Relaxed point defects in La2Si2O7 (P-1)

Each is one defect in a periodic cell, named by the atoms that it adds and removes. Nearby atoms may have rearranged, and its site needn't be the most stable one. Unless it was free, the lattice is the bulk crystal's, which may come from another functional.

Si in place of one O atom (La16O55Si17, charge +7, atomic moments summing to 0.9 μB), loosely relaxed in r2SCAN:
88
Lattice="6.691 -6.8692 0.002 6.9499 6.8785 -0.0353 0.4012 1.5871 12.4097" pbc="T T T"
O 11.669 0.751 0.16
O 4.732 0.782 0.258
O 6.94 4.539 0.449
O 2.593 2.4 0.495
O 9.293 1.635 0.596
O 6.538 -2.147 0.799
Si 8.049 5.616 0.95
Si 10.912 1.755 1.164
Si 3.848 1.77 1.286
La 4.232 -1.499 1.53
Si 9.009 0.262 1.517
O 9.012 -1.408 1.585
O 7.222 6.805 1.633
La 11.726 -1.555 1.659
La 7.34 -4.682 1.854
Si 7.332 -1.406 1.919
O 7.416 0.278 1.871
O 4.701 -4.022 2.036
O 4.848 2.83 2.041
O 8.95 4.767 2.033
La 7.315 2.782 2.137
O 10.378 0.603 2.337
O 3.289 0.688 2.363
O 6.859 -1.889 3.42
O 6.567 4.536 3.629
O 8.842 -3.978 3.974
O 4.421 -1.028 4.026
O 9.035 2.858 4.117
O 6.717 -5.473 4.225
O 11.159 -0.961 4.165
O 6.793 1.54 4.21
La 4.425 1.529 4.417
La 8.78 5.442 4.442
La 11.272 1.602 4.508
Si 5.647 -1.825 4.69
Si 5.551 4.903 4.849
La 9.035 -1.759 4.9
Si 7.993 -4.913 5.032
Si 8.096 1.908 5.08
O 5.189 -3.231 5.281
O 2.294 0.748 5.511
O 9.062 0.666 5.548
O 4.688 3.713 5.521
O 6.514 -1.041 5.849
O 6.475 5.648 5.99
O 7.715 -3.927 6.358
O 7.655 2.783 6.423
O 9.299 4.902 6.66
O 5.029 0.969 6.816
O 11.799 0.967 6.788
O 9.223 -1.919 7.131
Si 6.003 -0.266 7.251
Si 6.082 6.616 7.295
Si 8.623 3.665 7.439
Si 8.529 -3.278 7.667
La 5.347 -3.663 7.772
La 2.835 0.099 7.905
La 5.382 3.204 7.893
La 9.579 0.246 8.019
O 5.078 -1.294 8.137
O 9.821 2.729 8.069
O 7.396 7.106 8.063
O 7.238 0.148 8.197
O 2.985 2.602 8.221
O 5.146 5.76 8.344
O 7.644 4.008 8.697
O 7.44 -3.036 8.832
O 3.959 0.854 10.042
O 11.923 3.353 10.148
O 9.195 5.768 10.217
O 5.068 3.551 10.29
La 6.754 5.944 10.312
O 9.104 -1.443 10.39
La 6.519 -1.113 10.365
La 9.419 3.348 10.43
O 9.841 1.023 10.54
O 6.748 1.436 10.705
O 13.79 1.38 10.72
La 2.533 2.956 10.703
Si 10.092 -0.437 11.087
Si 3.333 -0.221 11.055
Si 6.03 -4.209 11.218
Si 6.018 2.769 11.328
O 7.094 -3.083 11.752
O 4.413 -1.13 11.841
O 7.314 3.647 11.756
O 11.413 -0.693 11.883
O 2.6 0.745 12.237

Si in place of one O atom (La16O55Si17, charge +5, atomic moments summing to 0.5 μB), loosely relaxed in r2SCAN:
88
Lattice="6.691 -6.8692 0.002 6.9499 6.8785 -0.0353 0.4012 1.5871 12.4097" pbc="T T T"
O 11.738 0.775 0.187
O 4.809 0.728 0.254
O 9.304 1.679 0.546
O 2.636 2.319 0.499
O 6.919 4.601 0.479
O 6.547 -2.279 0.934
Si 8.048 5.641 0.989
Si 9.039 0.009 1.213
Si 10.858 1.692 1.177
Si 3.911 1.705 1.262
La 4.257 -1.535 1.538
La 11.718 -1.604 1.721
O 7.446 0.17 1.685
La 7.337 -4.658 1.793
O 7.272 6.811 1.756
O 8.966 -1.61 2.011
Si 7.318 -1.465 2.034
La 7.366 2.69 2.003
O 4.889 2.777 2.029
O 8.967 4.741 2.015
O 4.626 -4.085 2.082
O 10.308 0.474 2.228
O 3.379 0.637 2.369
O 6.727 -1.877 3.509
O 6.563 4.474 3.627
O 8.857 -3.977 3.971
O 4.327 -1.045 4.131
O 6.814 1.49 4.145
O 9.046 2.858 4.083
O 6.689 -5.401 4.209
O 11.191 -0.96 4.191
La 4.431 1.525 4.418
La 8.753 5.434 4.41
La 11.252 1.595 4.474
Si 5.56 -1.844 4.775
La 9.012 -1.72 4.82
Si 5.57 4.874 4.854
Si 7.98 -4.891 5.019
Si 8.097 1.908 5.026
O 5.106 -3.248 5.371
O 9.064 0.673 5.511
O 2.258 0.754 5.495
O 4.711 3.691 5.531
O 6.474 -1.06 5.891
O 6.506 5.651 5.964
O 7.688 -3.912 6.346
O 7.656 2.792 6.366
O 9.278 4.925 6.634
O 5.007 0.961 6.806
O 11.804 0.951 6.779
O 9.21 -1.889 7.061
Si 5.984 -0.262 7.276
Si 6.083 6.594 7.283
Si 8.625 3.668 7.396
Si 8.532 -3.241 7.623
La 5.346 -3.677 7.864
La 2.801 0.116 7.907
La 5.408 3.16 7.934
La 9.599 0.242 7.999
O 9.821 2.741 8.014
O 7.385 7.1 8.057
O 5.061 -1.273 8.172
O 7.238 0.199 8.165
O 2.996 2.644 8.159
O 5.152 5.702 8.296
O 7.646 4.003 8.656
O 7.487 -2.973 8.821
O 3.775 0.923 9.995
O 4.961 -3.424 10.232
O 10.21 1.087 10.236
O 5.122 3.476 10.291
O 9.17 5.732 10.29
La 6.549 -0.939 10.421
La 9.292 3.283 10.439
La 6.692 5.923 10.374
O 9.044 -1.216 10.565
O 13.717 1.404 10.651
La 2.59 3.07 10.676
O 6.914 1.392 10.783
Si 3.272 -0.16 11.059
Si 6.027 -4.165 11.215
Si 10.079 -0.184 11.178
Si 6.144 2.697 11.32
O 7.143 -3.082 11.742
O 4.457 -0.947 11.823
O 7.272 3.801 11.751
O 11.376 -0.628 11.954
O 2.551 0.803 12.252

Si in place of one O atom (La16O55Si17, charge -1, atomic moments summing to 0.5 μB), loosely relaxed in r2SCAN:
88
Lattice="6.691 -6.8692 0.002 6.9499 6.8785 -0.0353 0.4012 1.5871 12.4097" pbc="T T T"
O 4.698 0.724 0.136
O 11.55 0.697 0.149
O 2.617 2.258 0.513
O 6.852 4.812 0.511
O 6.793 -2.258 0.576
O 9.438 2.27 0.553
Si 8.019 5.84 1.026
Si 7.949 -1.219 1.148
Si 10.742 1.647 1.254
Si 3.91 1.657 1.268
La 4.583 -1.645 1.749
La 11.373 -1.567 1.666
O 0.392 0.197 1.794
La 7.353 -4.339 1.945
La 7.448 2.845 1.887
O 4.782 -4.152 1.987
O 9.014 -2.147 2.021
O 4.85 2.795 1.968
O 8.995 4.956 2.006
O 3.44 0.584 2.397
O 10.387 0.565 2.401
Si 6.842 0.101 2.574
O 6.491 4.595 3.549
O 6.33 -2.754 3.758
O 8.903 -4.03 4.106
O 9.177 3.071 4.214
O 4.174 -1.284 4.306
O 11.008 -1.117 4.305
O 6.868 1.889 4.274
O 6.773 -5.609 4.394
La 8.589 -1.581 4.415
La 4.561 1.396 4.366
La 11.319 1.494 4.434
La 8.679 5.539 4.367
Si 5.502 4.788 4.832
Si 5.368 -2.198 4.931
Si 8.041 -4.95 5.122
Si 8.214 2.101 5.093
O 9.073 0.771 5.481
O 2.37 0.729 5.591
O 4.945 3.489 5.592
O 4.808 -3.414 5.826
O 6.339 -1.237 5.905
O 6.474 5.611 5.915
O 7.624 -4.076 6.472
O 7.766 2.804 6.534
O 9.2 5.006 6.734
O 9.092 -1.889 6.807
O 5.004 0.846 6.839
O 11.763 0.832 6.817
Si 5.939 -0.416 7.293
Si 6.058 6.478 7.264
Si 8.551 -3.202 7.547
Si 8.692 3.727 7.554
La 2.807 0.117 7.939
La 9.569 0.151 7.895
La 5.503 3.035 7.95
O 7.345 7.023 8.049
La 5.378 -3.922 8.095
O 7.215 0.095 8.122
O 3.066 2.744 8.102
O 9.882 2.806 8.145
O 5.158 5.539 8.243
O 5.024 -1.356 8.252
O 7.551 -2.94 8.803
O 7.679 4.012 8.797
O 3.669 1.016 9.974
O 10.407 1.032 9.965
O 5.117 3.581 10.269
O 4.924 -3.236 10.369
O 9.088 -1.16 10.386
O 13.45 1.48 10.444
O 9.229 5.733 10.392
La 6.681 5.92 10.417
La 6.561 -0.956 10.497
O 6.794 1.481 10.589
La 2.614 3.192 10.692
La 9.365 3.17 10.705
Si 10.064 -0.071 11.103
Si 3.257 -0.046 11.122
Si 5.928 -4.145 11.295
Si 6.089 2.738 11.292
O 7.13 -3.158 11.777
O 11.387 -0.675 11.782
O 7.227 3.804 11.8
O 4.549 -0.637 11.865
O 2.394 0.942 12.157
O 9.272 0.852 12.238

Si in place of one O atom (La16O55Si17, charge -3, atomic moments summing to 0.5 μB), loosely relaxed in r2SCAN:
88
Lattice="6.691 -6.8692 0.002 6.9499 6.8785 -0.0353 0.4012 1.5871 12.4097" pbc="T T T"
O 4.863 0.765 0.166
O 11.766 0.792 0.292
O 2.652 2.211 0.589
O 9.567 2.484 0.559
O 6.872 4.778 0.563
O 6.627 -2.302 0.867
Si 8.07 5.742 1.084
Si 7.794 -1.2 1.321
Si 3.975 1.627 1.275
Si 10.757 1.686 1.279
La 11.225 -1.592 1.558
La 4.588 -1.675 1.779
O 0.588 0.12 1.948
La 7.45 2.572 1.858
La 7.34 -4.354 1.998
O 4.925 2.733 2.002
O 9.023 4.808 2.042
O 4.773 -4.174 2.16
O 8.845 -2.158 2.202
O 7.044 -0.157 2.333
O 3.629 0.528 2.421
O 10.287 0.6 2.392
O 6.488 4.457 3.51
O 6.35 -2.595 3.762
O 8.925 -4.007 4.18
O 10.967 -1.202 4.227
O 9.035 2.986 4.161
O 6.728 -5.498 4.334
O 4.153 -1.28 4.311
O 6.815 1.592 4.285
La 8.623 5.494 4.299
La 8.457 -1.418 4.411
La 11.268 1.453 4.428
La 4.488 1.44 4.486
Si 5.493 4.743 4.765
Si 5.327 -2.205 4.951
Si 8 -4.935 5.128
Si 8.124 2.018 5.087
O 9.061 0.74 5.474
O 2.285 0.702 5.577
O 5 3.466 5.599
O 6.49 5.68 5.742
O 4.791 -3.465 5.782
O 6.27 -1.238 5.927
O 7.551 -4.104 6.48
O 7.724 2.75 6.52
O 9.167 4.977 6.643
O 9.013 -1.909 6.71
O 11.729 0.764 6.741
O 4.924 0.804 6.875
Si 6.035 6.411 7.161
Si 5.836 -0.485 7.346
Si 8.519 -3.204 7.508
Si 8.693 3.699 7.484
La 9.565 0.119 7.94
La 2.749 0.103 7.951
O 3.043 2.728 8.004
O 5.22 5.329 8.016
O 7.259 7.059 7.994
La 5.404 -4.073 8.126
O 7.138 0.017 8.121
O 9.902 2.783 8.07
La 5.509 2.929 8.103
O 4.845 -1.43 8.197
O 7.734 4.085 8.737
O 7.526 -2.962 8.766
O 11.214 0.586 9.675
O 3.62 1.169 9.962
O 9.396 -1.298 10.051
O 6.391 1.718 10.198
O 4.987 3.793 10.326
O 4.972 -3.391 10.367
O 9.228 5.946 10.355
La 6.623 6.063 10.362
La 9.514 3.542 10.53
La 6.959 -0.561 10.617
O 6.838 -5.28 10.661
La 2.546 3.251 10.656
Si 10.285 -0.128 10.866
Si 3.333 0.081 11.12
Si 6.037 2.908 11.211
Si 6.059 -4.062 11.369
O 7.224 3.912 11.702
O 7.174 -2.967 11.821
O 11.458 -0.81 11.811
O 4.66 -0.545 11.761
Si 9.019 1.267 11.967
O 2.522 0.926 12.294

Si in place of one O atom (La16O55Si17, charge -5, atomic moments summing to 0.5 μB), loosely relaxed in r2SCAN:
88
Lattice="6.691 -6.8692 0.002 6.9499 6.8785 -0.0353 0.4012 1.5871 12.4097" pbc="T T T"
O 4.789 0.808 0.123
O 11.825 0.858 0.299
O 6.789 4.834 0.53
O 2.674 2.322 0.613
O 9.705 2.621 0.588
O 6.518 -2.405 0.915
Si 7.991 5.782 1.052
Si 3.948 1.624 1.292
Si 10.812 1.709 1.299
La 10.947 -1.602 1.46
Si 7.485 -1.172 1.51
La 4.442 -1.766 1.737
La 7.467 2.654 1.743
O 0.562 0.181 1.896
La 7.356 -4.346 2.043
O 4.928 2.69 2.031
O 8.899 4.82 2.032
O 4.823 -4.194 2.242
O 8.654 -2.127 2.304
O 3.556 0.499 2.396
O 10.358 0.606 2.406
O 6.502 -0.501 2.649
O 6.552 4.432 3.499
O 6.423 -2.875 3.98
O 8.994 -4.075 4.151
O 10.968 -1.271 4.221
O 6.962 1.623 4.151
O 9.181 3.013 4.169
O 4.179 -1.416 4.306
La 8.619 5.507 4.312
O 6.849 -5.674 4.375
La 4.657 1.271 4.4
La 11.365 1.423 4.429
La 8.433 -1.5 4.483
Si 5.506 4.666 4.713
Si 5.334 -2.315 5.023
Si 8.23 2.029 5.022
Si 1.414 1.862 5.117
O 9.111 0.719 5.429
O 5.034 3.351 5.505
O 2.425 0.662 5.578
O 6.5 5.577 5.732
O 4.772 -3.525 5.909
O 6.254 -1.262 5.954
O 7.626 -4.185 6.468
O 7.771 2.733 6.456
O 9.19 4.97 6.635
O 9.016 -1.934 6.73
O 11.753 0.69 6.668
O 4.982 0.808 6.865
Si 6.038 6.343 7.128
Si 5.847 -0.495 7.381
Si 8.547 -3.256 7.498
Si 8.719 3.678 7.456
La 9.582 0.14 7.91
O 7.274 6.991 7.945
La 2.786 0.083 7.97
O 3.105 2.73 7.986
O 9.907 2.751 8.043
O 5.192 5.269 7.96
La 5.539 2.929 8.072
La 5.419 -4.214 8.217
O 4.814 -1.397 8.21
O 7.148 0.007 8.16
O 7.728 4.045 8.683
O 7.565 -3.019 8.752
O 11.415 0.641 9.404
O 3.585 1.24 9.968
O 9.396 -1.103 10.091
O 6.425 1.836 10.179
O 4.972 3.886 10.336
O 9.268 5.927 10.309
O 4.958 -3.371 10.369
La 6.565 6.118 10.35
O 6.841 -5.23 10.633
La 2.59 3.405 10.638
La 9.451 3.367 10.56
Si 10.206 0.369 10.692
La 7.064 -0.383 10.784
Si 3.314 0.106 11.087
Si 6.011 2.986 11.219
Si 6.079 -4.002 11.351
O 4.671 -0.457 11.722
O 11.359 -0.423 11.671
O 7.165 4.017 11.71
O 7.208 -2.908 11.766
O 2.491 0.911 12.286
Si 8.876 1.425 12.347

Si in place of one La atom (La15O56Si17, charge +1), loosely relaxed in r2SCAN:
88
Lattice="6.691 -6.8692 0.002 6.9499 6.8785 -0.0353 0.4012 1.5871 12.4097" pbc="T T T"
O 8.997 -0.95 0.162
O 4.737 0.729 0.211
O 11.689 0.713 0.166
O 6.858 4.697 0.499
O 9.512 2.163 0.6
O 2.66 2.343 0.576
O 6.798 -2.262 0.886
Si 8.027 5.704 1.01
Si 10.862 1.631 1.292
Si 3.921 1.665 1.317
Si 7.911 -1.176 1.396
La 4.538 -1.562 1.585
La 11.398 -1.622 1.626
La 7.297 -4.479 1.834
O 0.425 0.053 1.834
O 7.183 0.17 1.815
La 7.463 2.515 1.889
O 4.837 -4.078 2.005
O 4.923 2.719 2.038
O 9.017 4.836 1.994
O 3.478 0.569 2.43
O 8.882 -1.925 2.549
O 10.633 0.542 2.473
O 6.339 4.583 3.551
O 4.691 -1.303 3.989
O 6.776 -5.381 4.197
O 9.085 -3.995 4.207
O 7.187 -2.367 4.158
O 10.552 -1.692 4.211
O 6.925 1.571 4.227
O 9.087 3.006 4.154
Si 8.913 -2.304 4.275
La 8.562 5.404 4.279
La 4.663 1.249 4.445
La 11.259 1.589 4.528
Si 5.306 4.657 4.81
Si 5.794 -2.023 4.937
Si 8.063 -5.008 5.057
Si 8.181 2.016 5.103
O 2.33 0.588 5.375
O 5.122 -3.311 5.645
O 9.19 0.874 5.639
O 5.025 3.332 5.644
O 6.096 5.784 5.751
O 8.93 -2.091 6.044
O 6.284 -0.944 6.041
O 7.708 -4.357 6.528
O 7.692 2.869 6.452
O 9.174 5.014 6.668
O 4.781 0.916 6.944
O 11.693 0.974 6.91
Si 5.864 6.498 7.237
Si 8.544 -3.117 7.267
Si 5.812 -0.265 7.422
Si 8.655 3.735 7.498
La 2.619 0.172 7.888
La 9.46 0.212 7.91
La 5.366 -3.77 8.026
La 5.499 2.998 7.991
O 7.226 6.856 7.995
O 9.861 2.813 8.074
O 3.081 3.071 8.062
O 7.069 0.373 8.208
O 4.929 5.552 8.171
O 7.539 -2.557 8.408
O 4.955 -1.259 8.374
O 7.668 4.009 8.768
O 3.556 1.131 9.9
O 10.195 1.094 10.084
O 4.973 -3.246 10.341
O 5.175 3.552 10.327
O 9.198 5.799 10.298
O 13.513 1.496 10.362
La 6.666 5.899 10.388
O 9.026 -1.143 10.473
La 6.539 -0.932 10.453
La 2.687 3.303 10.644
La 9.427 3.286 10.676
O 6.828 1.4 10.759
Si 3.221 0.019 11.031
Si 5.988 -4.155 11.25
Si 10.01 -0.068 11.202
Si 6.142 2.71 11.357
O 7.191 -3.144 11.719
O 11.41 -0.678 11.714
O 4.532 -0.606 11.725
O 7.295 3.773 11.816
O 2.416 0.913 12.183
